Relaxed structures: KScBr4

Shear strain was applied to KScBr4 between [001] and [100]. The strain is the decrease of the right angle between them, in hundredths of a radian. Indices refer to the conventional cell of the ordered crystal (Cmmm). Only the atoms relaxed in the strained cells.

KScBr4 (Cmmm), +1.5% shear strain between [001] and [100], relaxed in PBE (VASP):
{"group": "C2/m", "cell": {"a": 10.122, "b": 10.584, "c": 4.129, "beta": 90.86}, "sites": [["Br", "4h", 0, 0.3292, 0.5], ["Br", "4i", 0.2438, 0, 0.9992], ["K", "2c", 0, 0, 0.5], ["Sc", "2b", 0, 0.5, 0]]}

KScBr4 (Cmmm), +3% shear strain between [001] and [100], relaxed in PBE (VASP):
{"group": "C2/m", "cell": {"a": 10.123, "b": 10.584, "c": 4.129, "beta": 91.72}, "sites": [["Br", "4h", 0, 0.3292, 0.5], ["Br", "4i", 0.2439, 0, 0.9985], ["K", "2c", 0, 0, 0.5], ["Sc", "2b", 0, 0.5, 0]]}

KScBr4 (Cmmm), +4.5% shear strain between [001] and [100], relaxed in PBE (VASP):
{"group": "C2/m", "cell": {"a": 10.125, "b": 10.584, "c": 4.13, "beta": 92.58}, "sites": [["Br", "4h", 0, 0.3291, 0.5], ["Br", "4i", 0.244, 0, 0.9976], ["K", "2c", 0, 0, 0.5], ["Sc", "2b", 0, 0.5, 0]]}
